Relaxed point defects in CsAsO3 (P21/c)

Each is one defect in a periodic cell, named by the atoms that it adds and removes. Nearby atoms may have rearranged, and its site needn't be the most stable one. Unless it was free, the lattice is the bulk crystal's, which may come from another functional.

One O vacancy (As16Cs16O47), relaxed in r2SCAN+rVV10:
79
Lattice="6.8925 -8.8837 0.0242 6.8925 8.8837 0.0242 15.3417 0 12.9081" pbc="T T T"
O 8.94 -5.268 0.984
O 2.113 -0.754 0.992
O 9.031 -0.741 0.971
O 9.025 3.629 0.953
Cs 5.127 -1.529 1.181
Cs 12.026 -1.538 1.155
Cs 5.076 2.868 1.228
Cs 12.021 2.879 1.2
O 6.969 5.148 2.231
As 8.376 -4.472 2.299
O 6.936 -3.688 2.273
As 8.443 -0.001 2.307
O 6.987 0.753 2.296
As 8.427 4.399 2.268
As 15.294 -0.029 2.378
O 13.828 0.706 2.366
O 9.687 -3.379 2.774
O 9.739 1.094 2.831
O 9.712 5.521 2.763
O 9.669 -7.793 2.894
O 15.19 -1.166 3.743
O 8.315 -1.135 3.673
O 8.311 3.313 3.67
O 15.122 3.327 3.721
As 9.585 -2.27 4.159
As 16.492 -2.284 4.192
O 11.053 -1.541 4.182
As 9.591 2.213 4.202
O 11.05 7.368 4.199
O 10.956 -5.922 4.328
As 16.388 2.22 4.276
O 11.053 2.958 4.27
Cs 12.878 -8.203 5.278
Cs 12.909 -3.793 5.263
Cs 12.806 0.558 5.281
Cs 12.881 5.154 5.26
O 15.934 -3.07 5.515
O 8.993 -3.021 5.49
O 8.979 1.456 5.52
O 15.732 1.5 5.597
O 13.253 -1.507 7.401
O 20.192 -1.44 7.414
O 20.101 3.011 7.439
Cs 16.192 -5.118 7.716
Cs 16.25 -0.702 7.654
Cs 16.341 3.814 7.723
Cs 16.297 8.251 7.677
As 12.773 2.373 8.537
O 18.205 -7.302 8.583
O 18.141 -2.974 8.653
As 19.592 -2.21 8.732
O 18.087 1.463 8.721
As 12.657 -2.197 8.764
As 19.534 2.233 8.765
O 18.086 5.944 8.768
O 20.858 -3.34 9.227
O 14.003 1.14 9.173
O 13.927 -3.324 9.28
O 20.836 1.137 9.252
O 19.464 -5.541 10.145
O 19.444 -1.106 10.114
O 19.395 3.334 10.149
O 19.438 7.833 10.126
As 13.869 0.07 10.548
As 20.715 -4.438 10.647
O 15.289 -0.761 10.613
As 20.713 0.02 10.631
O 22.2 -5.144 10.686
O 22.179 -0.713 10.667
O 22.132 3.693 10.729
As 20.676 4.446 10.677
Cs 24.115 1.55 11.631
Cs 17.141 -2.892 11.693
Cs 17.083 1.531 11.71
Cs 23.981 -2.877 11.767
O 20.161 -3.623 11.961
O 20.096 0.766 11.953
O 27.106 0.803 11.961
O 20.058 5.185 12.001
